Relaxed point defects in La2Ni4GaSi3 (P4mm)

Each is one defect in a periodic cell, named by the atoms that it adds and removes. Nearby atoms may have rearranged, and its site needn't be the most stable one. Unless it was free, the lattice is the bulk crystal's, which may come from another functional.

One La vacancy (Ga8La15Ni32Si24), relaxed in r2SCAN:
79
Lattice="-8.228 -8.228 0 0 8.228 9.8344 -16.456 16.456 19.6687" pbc="T T T"
Ni -8.187 -6.171 2.342
Ni -6.171 -4.155 2.342
Ga -4.09 -0.024 3.566
Ga -8.138 -4.204 3.673
La -10.285 -2.057 4.958
La -6.171 2.057 4.951
Si -8.239 -0.011 6.33
Si -4.103 4.125 6.33
Ni -12.356 -2.028 7.392
Ni -10.314 0.014 7.392
Ni -8.24 2.057 7.386
Ni -6.171 4.126 7.386
Si -10.301 2.057 8.497
Si -6.171 2.057 8.486
Si -6.171 6.187 8.497
Si -2.057 6.171 8.473
La -8.238 -0.01 9.79
La -8.238 4.124 9.79
La -4.104 4.124 9.79
La -12.325 4.131 9.871
La -8.245 8.211 9.871
La -4.097 8.211 9.871
Si -14.399 2.057 11.196
Si -10.265 2.057 11.179
Si -10.285 6.171 11.229
Si -6.171 6.151 11.179
Ni -16.479 2.057 12.222
Ni -12.319 2.057 12.222
Ni -14.399 4.137 12.222
Ni -10.195 4.097 12.24
Ni -8.211 6.081 12.24
Ni -12.359 6.261 12.24
Ni -10.375 8.245 12.24
Ni -6.171 8.205 12.222
Ga -16.48 4.138 13.4
Ga -12.318 4.138 13.4
Ga -8.252 8.204 13.4
Ga -12.432 8.318 13.507
La -18.513 6.171 14.792
La -14.399 6.189 14.797
La -10.303 10.285 14.797
Si -16.43 8.254 16.164
Si -12.368 8.254 16.164
Si -12.368 12.316 16.164
Si -8.239 12.353 16.164
Ni -16.442 6.2 17.226
Ni -18.484 8.242 17.226
Ni -10.314 12.328 17.226
Ni -12.356 14.37 17.226
Ni -14.399 8.272 17.259
Ni -16.412 10.285 17.259
Ni -12.386 10.285 17.259
Ni -14.399 12.298 17.259
Si -18.497 10.285 18.332
Si -14.399 14.383 18.332
Si -10.285 14.399 18.307
Si -14.399 10.285 18.406
La -20.56 8.218 19.625
La -16.473 12.359 19.705
Si -22.627 10.285 20.909
Si -18.533 10.285 21.013
Si -14.399 14.419 21.013
Si -18.513 14.399 21.064
Ni -20.611 10.285 22.011
Ni -14.399 16.497 22.011
Ni -18.603 12.325 22.075
Ni -20.587 14.309 22.075
Ni -16.439 14.489 22.075
Ni -18.423 16.473 22.075
Ga -20.66 12.252 23.342
Ga -16.366 16.546 23.342
La -22.627 14.381 24.631
La -18.495 18.513 24.631
Si -20.559 16.445 25.999
Si -16.43 20.544 25.999
Ni -22.627 16.444 27.055
Ni -20.558 18.513 27.055
Ni -18.484 20.556 27.061
Ni -16.442 22.598 27.061

One Ni vacancy (Ga8La16Ni31Si24), relaxed in r2SCAN:
79
Lattice="-8.228 -8.228 0 0 8.228 9.8344 -16.456 16.456 19.6687" pbc="T T T"
Ni -8.292 -6.049 2.387
Ni -6.171 -4.087 2.419
Ni -4.13 -2.043 2.385
Ni -2.066 0 2.355
Ga -4.107 0 3.61
Ga -8.236 -4.054 3.655
La -6.171 2.032 4.979
Si -8.244 0 6.343
Si -4.107 4.096 6.324
Ni -10.288 0 7.425
Ni -8.25 2.051 7.412
Ni -6.171 4.129 7.391
Ni -4.109 6.146 7.416
Si -10.288 2.058 8.537
Si -6.171 2.057 8.454
Si -6.171 6.168 8.531
Si -2.06 6.17 8.537
La -8.206 4.101 9.831
La -4.136 4.101 9.831
La -8.227 8.228 9.838
La -4.115 8.228 9.838
Si -10.313 2.063 11.149
Si -10.257 6.165 11.149
Si -14.399 2.054 11.162
Si -6.171 6.174 11.162
Ni -16.44 2.043 12.219
Ni -12.358 2.043 12.219
Ni -10.285 4.114 12.228
Ni -12.278 6.049 12.221
Ni -8.212 6.185 12.219
Ni -10.276 8.228 12.189
Ni -6.171 8.228 12.224
Ni -14.399 4.087 12.254
Ga -12.49 8.228 13.16
Ga -8.235 8.228 13.444
Ga -16.464 4.054 13.49
Ga -12.334 4.054 13.49
La -18.461 6.212 14.786
La -14.399 6.191 14.828
La -10.337 6.212 14.786
La -10.337 10.244 14.786
La -14.399 10.264 14.828
Si -16.436 8.228 16.243
Si -12.362 8.228 16.243
Si -8.235 12.324 16.158
Si -12.335 12.36 16.158
Ni -14.399 12.327 17.226
Ni -10.285 12.342 17.243
Ni -12.32 14.405 17.246
Ni -18.51 8.228 17.259
Ni -14.399 8.228 17.288
Ni -16.461 10.31 17.251
Ni -12.337 10.31 17.251
Ni -8.233 14.374 17.251
Si -14.399 14.399 18.288
Si -18.509 10.285 18.371
Si -14.399 10.288 18.365
Si -10.282 14.398 18.371
La -16.434 12.355 19.665
La -12.364 12.355 19.665
La -16.412 16.456 19.683
La -12.386 16.456 19.683
Si -18.485 10.291 20.983
Si -18.541 14.393 20.983
Si -22.627 10.253 21.21
Si -14.399 14.431 21.21
Ni -20.506 10.407 22.055
Ni -18.513 12.342 22.063
Ni -16.52 14.277 22.055
Ga -16.308 16.456 22.995
Ga -20.562 12.402 23.324
La -22.627 14.424 24.648
La -18.461 18.472 24.621
Si -20.554 16.456 26.012
Si -16.463 20.588 25.993
Ni -22.627 16.456 27.059
Ni -20.548 18.507 27.081
Ni -18.513 20.57 27.077
Ni -16.478 22.633 27.081

One Ga vacancy (Ga7La16Ni32Si24), relaxed in r2SCAN:
79
Lattice="-8.228 -8.228 0 0 8.228 9.8344 -16.456 16.456 19.6687" pbc="T T T"
Ni -6.04 -3.968 2.419
Ni -2.218 0 2.445
Ga -8.227 -4.381 3.311
Ga -4.212 0 3.711
La -10.212 -2.121 4.962
Si -8.227 0 6.312
Si -4.113 4.114 6.335
Ni -10.293 0 7.383
Ni -8.227 2.071 7.385
Ni -6.156 4.165 7.432
Ni -4.133 6.177 7.414
Si -10.287 2.075 8.422
Si -6.168 2.075 8.422
Si -2.059 6.154 8.422
Si -6.157 6.189 8.586
La -8.227 0 9.751
La -8.227 4.038 9.879
La -12.341 4.114 9.867
La -8.227 8.228 9.89
La -4.005 8.228 9.897
Si -14.38 2.007 11.157
Si -10.302 6.221 11.157
Si -6.152 6.221 11.157
Si -10.19 2.127 11.504
Ni -16.455 2.118 12.208
Ni -8.227 6.11 12.208
Ni -10.279 8.228 12.239
Ni -6.175 8.228 12.239
Ni -14.268 3.969 12.253
Ni -10.415 4.26 12.253
Ni -12.341 6.17 12.298
Ni -4.114 10.287 12.298
Ga -16.455 4.382 13.146
Ga -8.227 8.228 13.419
Ga -12.243 8.228 13.545
Ga -12.341 4.114 13.586
La -18.432 6.249 14.826
La -14.479 6.249 14.826
La -14.479 10.208 14.826
La -10.212 10.35 14.796
La -6.243 10.35 14.796
Si -12.327 8.228 16.144
Si -12.341 12.342 16.169
Si -8.227 12.396 16.236
Si -16.455 8.228 16.392
Ni -12.361 10.279 17.249
Ni -12.322 14.405 17.249
Ni -18.575 8.228 17.313
Ni -14.336 8.228 17.313
Ni -14.384 12.292 17.266
Ni -10.298 12.393 17.266
Ni -16.455 10.298 17.356
Ni -8.227 14.387 17.356
Si -14.396 14.382 18.256
Si -18.526 10.268 18.421
Si -14.385 10.268 18.421
Si -10.298 14.417 18.421
La -20.569 12.342 19.702
La -16.455 12.419 19.714
La -12.45 16.456 19.732
Si -18.53 10.235 20.991
Si -22.721 10.355 21.338
Si -18.418 14.33 21.338
Si -14.493 14.33 21.338
Ni -18.643 12.197 22.088
Ni -20.57 14.398 22.133
Ni -14.237 16.456 22.114
Ni -12.341 18.515 22.133
Ni -16.455 15.195 22.17
Ni -16.455 17.718 22.17
Ga -20.569 12.342 23.42
La -22.699 14.335 24.631
La -18.432 18.436 24.66
Si -20.583 16.456 25.978
Si -16.455 20.516 26.07
Ni -22.618 16.456 27.051
Ni -20.55 18.507 27.083
Ni -18.526 20.52 27.101
Ni -16.455 22.614 27.054

One Si vacancy (Ga8La16Ni32Si23), relaxed in r2SCAN:
79
Lattice="-8.228 -8.228 0 0 8.228 9.8344 -16.456 16.456 19.6687" pbc="T T T"
Ni -8.214 -6.171 2.416
Ni -6.171 -4.128 2.416
Ni -4.096 -2.053 2.372
Ni -2.061 -0.018 2.372
Ga -8.232 -4.11 3.614
Ga -4.105 -0.009 3.594
La -6.171 2.057 4.946
La -10.285 -2.057 4.994
Si -8.203 0.025 6.337
Si -4.139 4.089 6.337
Ni -8.242 -1.993 7.444
Ni -10.221 -0.014 7.444
Ni -6.171 0.08 7.423
Ni -8.148 2.057 7.423
Ni -4.194 2.057 7.423
Ni -6.171 4.034 7.423
Ni -2.121 4.128 7.444
Ni -4.1 6.107 7.444
Si -10.138 2.057 8.601
Si -6.171 2.057 8.606
Si -6.171 6.024 8.601
Si -2.057 6.171 8.566
La -12.412 0.071 9.755
La -8.224 4.11 9.885
Si -10.285 6.171 11.116
Si -10.269 2.057 11.166
Si -6.171 6.155 11.166
Si -14.399 2.057 11.389
Ni -16.522 2.057 12.24
Ni -12.276 2.057 12.24
Ni -10.289 4.132 12.207
Ni -14.399 4.18 12.24
Ni -12.323 6.167 12.207
Ni -8.246 6.175 12.207
Ni -10.281 8.21 12.207
Ni -6.171 8.162 12.24
Ga -16.465 4.123 13.428
Ga -12.333 4.123 13.428
Ga -12.338 8.224 13.449
Ga -8.237 8.219 13.428
La -18.513 6.171 14.828
La -14.399 6.158 14.774
La -10.272 10.285 14.774
La -14.399 10.285 14.977
Si -16.466 8.218 16.239
Si -12.332 8.218 16.239
Si -8.203 12.317 16.171
Si -12.332 12.352 16.239
Ni -14.399 7.749 17.051
Ni -16.935 10.285 17.051
Ni -11.863 10.285 17.051
Ni -14.399 12.821 17.051
Ni -20.556 6.235 17.278
Ni -18.577 8.214 17.278
Ni -10.221 12.356 17.278
Ni -8.242 14.335 17.278
Si -18.66 10.285 18.435
Si -10.285 14.399 18.401
Si -14.399 14.546 18.435
La -16.385 8.298 19.589
La -16.385 12.271 19.589
La -12.412 12.271 19.589
La -20.574 12.338 19.72
La -16.452 16.46 19.72
La -12.346 16.46 19.72
Si -22.627 10.285 21.022
Si -18.529 10.285 21
Si -18.513 14.399 20.951
Si -14.399 14.415 21
Ni -18.509 12.36 22.041
Ni -16.474 14.395 22.041
Ni -20.584 10.285 22.085
Ni -14.399 16.47 22.085
Ga -20.566 12.346 23.283
Ga -16.46 16.452 23.283
La -22.627 14.412 24.608
La -18.526 18.513 24.608
Si -20.595 16.481 26.006
Si -16.466 20.58 26.073
